Relaxed crystal structures

Sc12Ni6Al (Im-3), relaxed in r2SCAN:
{"group": "Im-3", "cell": {"a": 8.973}, "sites": [["Sc", "24g", 0, 0.1877, 0.2965], ["Ni", "12e", 0.1307, 0, 0.5], ["Al", "2a", 0, 0, 0]]}

Sc4CoPd3 (P4/mmm), relaxed in r2SCAN:
{"group": "P4/mmm", "cell": {"a": 3.263, "c": 13.017}, "sites": [["Sc", "2g", 0, 0, 0.1166], ["Sc", "2g", 0, 0, 0.3726], ["Co", "1c", 0.5, 0.5, 0], ["Pd", "1d", 0.5, 0.5, 0.5], ["Pd", "2h", 0.5, 0.5, 0.2484]]}

Sc4CoPd3 (Im-3m), relaxed in r2SCAN:
{"group": "Im-3m", "cell": {"a": 6.535}, "sites": [["Sc", "8c", 0.25, 0.25, 0.25], ["Co", "2a", 0, 0, 0], ["Pd", "6b", 0, 0.5, 0.5]]}

DyFe2Ge2 (I4/mmm), relaxed in r2SCAN:
{"group": "I4/mmm", "cell": {"a": 3.909, "c": 10.848}, "sites": [["Dy", "2a", 0, 0, 0], ["Fe", "4d", 0, 0.5, 0.25], ["Ge", "4e", 0, 0, 0.3856]]}

Gd3Tl7 (Cmmm), relaxed in r2SCAN:
{"group": "Cmmm", "cell": {"a": 4.691, "b": 24.236, "c": 4.759}, "sites": [["Gd", "2a", 0, 0, 0], ["Gd", "4i", 0, 0.1917, 0], ["Tl", "2c", 0.5, 0, 0.5], ["Tl", "4i", 0, 0.402, 0], ["Tl", "4j", 0, 0.0994, 0.5], ["Tl", "4j", 0, 0.2942, 0.5]]}
